Relaxed structures from a DFT study of SiH3N(CH3)2 adsorbed on Si-terminated C54-TiSi2(111)

They can include metastable forms and reference structures, such as a clean host or a free molecule. Learned potentials proposed many of the starting structures, and made any amorphous part.

A slab (C2H9NSi49Ti24), relaxed in rev-vdW-DF2 with the first 30 atoms held:
85
Lattice="11.8869 0 0 -3.2621 11.4608 0 0 0 25" pbc="T T F"
Si 0.07 2.651 6
Si 6.014 2.651 6
Si 2.945 6.471 6
Si 8.889 6.471 6
Si -0.123 10.292 6
Si 5.82 10.292 6
Si 3.042 1.896 6.934
Si 8.986 1.896 6.934
Si -0.026 5.716 6.934
Si 5.917 5.716 6.934
Si 2.849 9.536 6.934
Si 8.792 9.536 6.934
Ti 5.072 0.384 7.256
Ti 11.016 0.384 7.256
Ti 2.004 4.204 7.256
Ti 7.947 4.204 7.256
Ti -1.065 8.024 7.256
Ti 4.879 8.024 7.256
Ti -0.968 3.448 8.19
Ti 4.975 3.448 8.19
Ti 1.907 7.269 8.19
Ti 7.85 7.269 8.19
Ti -1.162 11.089 8.19
Ti 4.782 11.089 8.19
Si 1.062 1.936 8.512
Si 7.005 1.936 8.512
Si 3.937 5.757 8.512
Si 9.88 5.757 8.512
Si 0.868 9.577 8.512
Si 6.812 9.577 8.512
Si 0.919 5.019 9.444
Si 3.781 8.866 9.444
Si 3.991 1.21 9.454
Si 9.944 1.209 9.46
Si 6.867 5.034 9.459
Si -2.136 8.852 9.457
Si 2.916 3.449 9.715
Si 8.865 3.45 9.735
Si -0.143 7.274 9.72
Si 5.776 7.288 9.744
Si 2.727 11.103 9.734
Si 8.676 11.091 9.729
Si -0.058 2.693 10.55
Si 5.889 2.695 10.545
Si 8.796 6.524 10.538
Si -0.247 10.342 10.542
Si 5.713 10.334 10.536
Si 2.804 6.538 10.566
Ti 1.987 1.178 11.122
Ti 7.931 1.183 11.122
Ti -1.065 5.006 11.136
Ti 4.852 4.995 11.124
Ti 1.782 8.832 11.109
Ti 7.766 8.822 11.131
Ti 4.915 0.447 11.89
Ti 10.904 0.453 11.887
Ti 7.819 4.244 11.901
Ti 1.865 4.251 11.87
Ti -1.179 8.072 11.896
Ti 4.741 8.051 12.036
Si 3.82 2.74 12.23
Si 6.729 6.526 12.164
Si 0.852 6.577 12.244
Si 9.774 2.74 12.264
Si -2.323 10.37 12.275
Si 3.578 10.4 12.278
Si 0.23 2.614 12.916
Si 6.158 2.595 12.907
Si 9.034 6.421 12.906
Si 0.016 10.239 12.902
Si 5.9 10.372 12.884
Si 3.151 6.24 13.013
H 5.639 8.499 13.551
Si 4.659 7.524 14.629
H 4.85 4.601 14.902
N 3.401 6.147 14.96
H 3.2 4.071 15.335
H 5.852 6.954 15.336
H 1.801 7.497 15.301
C 3.946 4.872 15.466
H 4.093 8.637 15.455
H 1.412 5.777 15.588
C 2.189 6.551 15.702
H 4.205 4.971 16.532
H 2.427 6.682 16.77

A slab (C2H9NSi49Ti24), relaxed in rev-vdW-DF2 with the first 30 atoms held:
85
Lattice="11.8869 0 0 -3.2621 11.4608 0 0 0 25" pbc="T T F"
Si 0.07 2.651 6
Si 6.014 2.651 6
Si 2.945 6.471 6
Si 8.889 6.471 6
Si -0.123 10.292 6
Si 5.82 10.292 6
Si 3.042 1.896 6.934
Si 8.986 1.896 6.934
Si -0.026 5.716 6.934
Si 5.917 5.716 6.934
Si 2.849 9.536 6.934
Si 8.792 9.536 6.934
Ti 5.072 0.384 7.256
Ti 11.016 0.384 7.256
Ti 2.004 4.204 7.256
Ti 7.947 4.204 7.256
Ti -1.065 8.024 7.256
Ti 4.879 8.024 7.256
Ti -0.968 3.448 8.19
Ti 4.975 3.448 8.19
Ti 1.907 7.269 8.19
Ti 7.85 7.269 8.19
Ti -1.162 11.089 8.19
Ti 4.782 11.089 8.19
Si 1.062 1.936 8.512
Si 7.005 1.936 8.512
Si 3.937 5.757 8.512
Si 9.88 5.757 8.512
Si 0.868 9.577 8.512
Si 6.812 9.577 8.512
Si 4 1.209 9.46
Si 9.937 1.209 9.456
Si 0.932 5.028 9.46
Si 6.876 5.031 9.46
Si 3.805 8.846 9.453
Si -2.138 8.853 9.464
Si 2.924 3.451 9.737
Si 8.866 3.455 9.733
Si -0.145 7.27 9.737
Si 5.796 7.271 9.728
Si 2.728 11.093 9.724
Si 8.668 11.093 9.736
Si -0.046 2.704 10.54
Si 5.902 2.701 10.544
Si 2.825 6.52 10.544
Si 8.771 6.532 10.546
Si -0.237 10.34 10.544
Si 5.677 10.351 10.547
Ti 2 1.181 11.126
Ti 7.94 1.186 11.115
Ti -1.073 5.005 11.125
Ti 4.87 4.998 11.129
Ti 1.811 8.829 11.133
Ti 7.731 8.834 11.147
Ti 4.953 0.432 11.903
Ti 10.843 0.42 11.903
Ti 1.864 4.264 11.904
Ti 7.809 4.265 11.903
Ti -1.204 8.089 11.901
Ti 4.752 8.087 11.885
Si 3.819 2.738 12.259
Si 9.762 2.749 12.257
Si 0.752 6.572 12.267
Si 6.694 6.562 12.257
Si -2.318 10.397 12.255
Si 3.711 10.397 12.266
Si 0.209 2.579 12.895
Si 6.155 2.601 12.907
Si 3.095 6.428 12.902
Si 9.04 6.409 12.906
Si 0.02 10.246 12.905
Si 6.023 10.151 13.015
H 7.585 8.369 14.953
H 5.17 8.025 15.086
N 6.137 9.912 15.113
H 8.261 10.015 15.066
H 7.894 0.646 15.268
H 10.366 0.925 15.334
H 4.079 9.413 15.327
C 7.473 9.348 15.444
C 5.064 9 15.588
Si 9.193 0.129 15.77
H 7.579 9.224 16.535
H 5.131 8.861 16.68
H 5.909 11.437 17.257

A slab (C2H9NSi49Ti24), relaxed in rev-vdW-DF2 with the first 30 atoms held:
85
Lattice="11.8869 0 0 -3.2621 11.4608 0 0 0 25" pbc="T T F"
Si 0.07 2.651 6
Si 6.014 2.651 6
Si 2.945 6.471 6
Si 8.889 6.471 6
Si -0.123 10.292 6
Si 5.82 10.292 6
Si 3.042 1.896 6.934
Si 8.986 1.896 6.934
Si -0.026 5.716 6.934
Si 5.917 5.716 6.934
Si 2.849 9.536 6.934
Si 8.792 9.536 6.934
Ti 5.072 0.384 7.256
Ti 11.016 0.384 7.256
Ti 2.004 4.204 7.256
Ti 7.947 4.204 7.256
Ti -1.065 8.024 7.256
Ti 4.879 8.024 7.256
Ti -0.968 3.448 8.19
Ti 4.975 3.448 8.19
Ti 1.907 7.269 8.19
Ti 7.85 7.269 8.19
Ti -1.162 11.089 8.19
Ti 4.782 11.089 8.19
Si 1.062 1.936 8.512
Si 7.005 1.936 8.512
Si 3.937 5.757 8.512
Si 9.88 5.757 8.512
Si 0.868 9.577 8.512
Si 6.812 9.577 8.512
Si 4.001 1.211 9.46
Si 9.935 1.211 9.455
Si 0.931 5.03 9.46
Si 6.875 5.032 9.461
Si 3.803 8.846 9.454
Si -2.139 8.853 9.464
Si 2.923 3.452 9.738
Si 8.867 3.456 9.735
Si -0.146 7.272 9.738
Si 5.797 7.273 9.73
Si 2.729 11.094 9.726
Si 8.668 11.093 9.73
Si -0.046 2.705 10.543
Si 5.903 2.701 10.545
Si 2.824 6.52 10.537
Si 8.771 6.534 10.548
Si -0.236 10.341 10.544
Si 5.676 10.346 10.543
Ti 2 1.182 11.123
Ti 7.943 1.182 11.126
Ti -1.074 5.006 11.127
Ti 4.869 5 11.133
Ti 1.809 8.828 11.134
Ti 7.729 8.837 11.151
Ti 4.947 0.436 11.902
Ti 10.85 0.427 11.89
Ti 1.858 4.263 11.904
Ti 7.81 4.267 11.904
Ti -1.206 8.092 11.901
Ti 4.753 8.093 11.888
Si 3.814 2.74 12.261
Si 9.762 2.749 12.257
Si 0.743 6.572 12.272
Si 6.695 6.564 12.255
Si -2.316 10.401 12.25
Si 3.696 10.396 12.268
Si 0.211 2.572 12.901
Si 6.149 2.608 12.907
Si 3.083 6.433 12.89
Si 9.036 6.416 12.909
Si 0.02 10.245 12.906
Si 6.006 10.192 13.007
H 7.615 8.576 15.042
H 8.256 10.24 15.035
N 6.141 10.109 15.123
H 10.021 0.677 15.153
H 5.088 7.671 15.233
H 8.263 0.433 15.322
H 3.529 9.606 15.375
C 7.488 9.581 15.47
C 9.248 0.043 15.616
Si 4.838 9.03 15.772
H 7.619 9.541 16.564
H 9.352 0.08 16.713
H 5.004 9.062 17.259

A slab (C2H9NSi49Ti24), relaxed in rev-vdW-DF2 with the first 30 atoms held:
85
Lattice="11.8869 0 0 -3.2621 11.4608 0 0 0 25" pbc="T T F"
Si 0.07 2.651 6
Si 6.014 2.651 6
Si 2.945 6.471 6
Si 8.889 6.471 6
Si -0.123 10.292 6
Si 5.82 10.292 6
Si 3.042 1.896 6.934
Si 8.986 1.896 6.934
Si -0.026 5.716 6.934
Si 5.917 5.716 6.934
Si 2.849 9.536 6.934
Si 8.792 9.536 6.934
Ti 5.072 0.384 7.256
Ti 11.016 0.384 7.256
Ti 2.004 4.204 7.256
Ti 7.947 4.204 7.256
Ti -1.065 8.024 7.256
Ti 4.879 8.024 7.256
Ti -0.968 3.448 8.19
Ti 4.975 3.448 8.19
Ti 1.907 7.269 8.19
Ti 7.85 7.269 8.19
Ti -1.162 11.089 8.19
Ti 4.782 11.089 8.19
Si 1.062 1.936 8.512
Si 7.005 1.936 8.512
Si 3.937 5.757 8.512
Si 9.88 5.757 8.512
Si 0.868 9.577 8.512
Si 6.812 9.577 8.512
Si 3.988 1.215 9.45
Si 6.867 5.03 9.447
Si 9.928 1.2 9.455
Si 0.915 5.056 9.452
Si -2.143 8.85 9.457
Si 3.804 8.85 9.46
Si 2.89 3.466 9.712
Si 8.868 3.46 9.734
Si -0.146 7.29 9.736
Si 5.799 7.277 9.726
Si 2.724 11.091 9.74
Si 8.657 11.084 9.721
Si -0.055 2.735 10.523
Si 5.943 2.682 10.544
Si 2.834 6.508 10.544
Si 8.764 6.53 10.538
Si -0.234 10.33 10.55
Si 5.687 10.336 10.553
Ti 1.953 1.163 11.078
Ti -1.088 5.019 11.134
Ti 4.89 4.985 11.116
Ti 1.802 8.816 11.14
Ti 7.743 8.827 11.121
Ti 7.954 1.183 11.159
Ti 10.875 0.419 11.907
Ti 4.97 0.471 11.898
Ti 7.778 4.248 11.895
Ti -1.202 8.083 11.898
Ti 4.752 8.099 11.888
Ti 1.91 4.264 11.996
Si 3.786 2.674 12.071
Si -2.308 10.373 12.249
Si 9.782 2.778 12.268
Si 0.743 6.56 12.272
Si 6.684 6.573 12.255
Si 3.629 10.393 12.279
Si 0.226 2.482 12.832
Si 9.014 6.416 12.893
Si 3.077 6.493 12.902
Si 5.972 10.232 12.917
Si 0.032 10.292 12.91
Si 5.914 2.914 13.072
H 1.16 3.667 13.634
Si 3.135 3.597 14.398
H 5.395 5.5 14.719
N 5.015 3.409 14.819
H 2.631 2.32 15.012
H 4.868 1.347 15.319
H 2.845 4.673 15.412
C 5.593 4.652 15.389
H 6.684 4.538 15.494
C 5.23 2.284 15.767
H 6.307 2.185 15.98
H 5.15 4.862 16.375
H 4.691 2.466 16.71

A slab (C2H9NSi49Ti24), relaxed in rev-vdW-DF2 with the first 30 atoms held:
85
Lattice="11.8869 0 0 -3.2621 11.4608 0 0 0 25" pbc="T T F"
Si 0.07 2.651 6
Si 6.014 2.651 6
Si 2.945 6.471 6
Si 8.889 6.471 6
Si -0.123 10.292 6
Si 5.82 10.292 6
Si 3.042 1.896 6.934
Si 8.986 1.896 6.934
Si -0.026 5.716 6.934
Si 5.917 5.716 6.934
Si 2.849 9.536 6.934
Si 8.792 9.536 6.934
Ti 5.072 0.384 7.256
Ti 11.016 0.384 7.256
Ti 2.004 4.204 7.256
Ti 7.947 4.204 7.256
Ti -1.065 8.024 7.256
Ti 4.879 8.024 7.256
Ti -0.968 3.448 8.19
Ti 4.975 3.448 8.19
Ti 1.907 7.269 8.19
Ti 7.85 7.269 8.19
Ti -1.162 11.089 8.19
Ti 4.782 11.089 8.19
Si 1.062 1.936 8.512
Si 7.005 1.936 8.512
Si 3.937 5.757 8.512
Si 9.88 5.757 8.512
Si 0.868 9.577 8.512
Si 6.812 9.577 8.512
Si 4 1.211 9.461
Si 9.943 1.209 9.46
Si 0.929 5.026 9.454
Si 6.873 5.033 9.464
Si -2.136 8.851 9.46
Si 3.798 8.851 9.455
Si 2.922 3.453 9.73
Si 8.867 3.452 9.738
Si -0.146 7.273 9.726
Si 5.793 7.272 9.73
Si 2.73 11.096 9.735
Si 8.673 11.092 9.738
Si -0.051 2.699 10.537
Si 5.895 2.713 10.547
Si 2.802 6.526 10.543
Si 8.776 6.521 10.544
Si -0.234 10.341 10.545
Si 5.704 10.345 10.543
Ti 1.994 1.179 11.133
Ti 7.938 1.185 11.127
Ti -1.066 5.007 11.135
Ti 1.805 8.823 11.125
Ti 7.75 8.822 11.123
Ti 4.855 5.016 11.15
Ti 4.935 0.446 11.904
Ti 10.87 0.442 11.904
Ti 1.879 4.271 11.889
Ti 7.806 4.271 11.901
Ti -1.189 8.075 11.902
Ti 4.712 8.067 11.891
Si 3.82 2.743 12.256
Si 9.754 2.751 12.271
Si 0.824 6.575 12.268
Si 6.695 6.58 12.251
Si -2.322 10.38 12.26
Si 3.625 10.389 12.257
Si 0.208 2.611 12.889
Si 6.162 2.594 12.908
Si 9.032 6.425 12.906
Si 0.012 10.247 12.907
Si 5.96 10.212 12.901
Si 3.138 6.364 13.007
H 4.665 4.638 15.025
H 5.412 6.257 15.009
N 3.294 6.263 15.123
H 2.097 3.893 15.236
H 4.04 8.248 15.159
H 2.272 8.115 15.343
H 0.658 5.916 15.393
C 4.609 5.649 15.454
C 3.233 7.662 15.625
Si 1.934 5.263 15.78
H 4.75 5.601 16.546
H 3.35 7.685 16.722
H 2.112 5.282 17.265
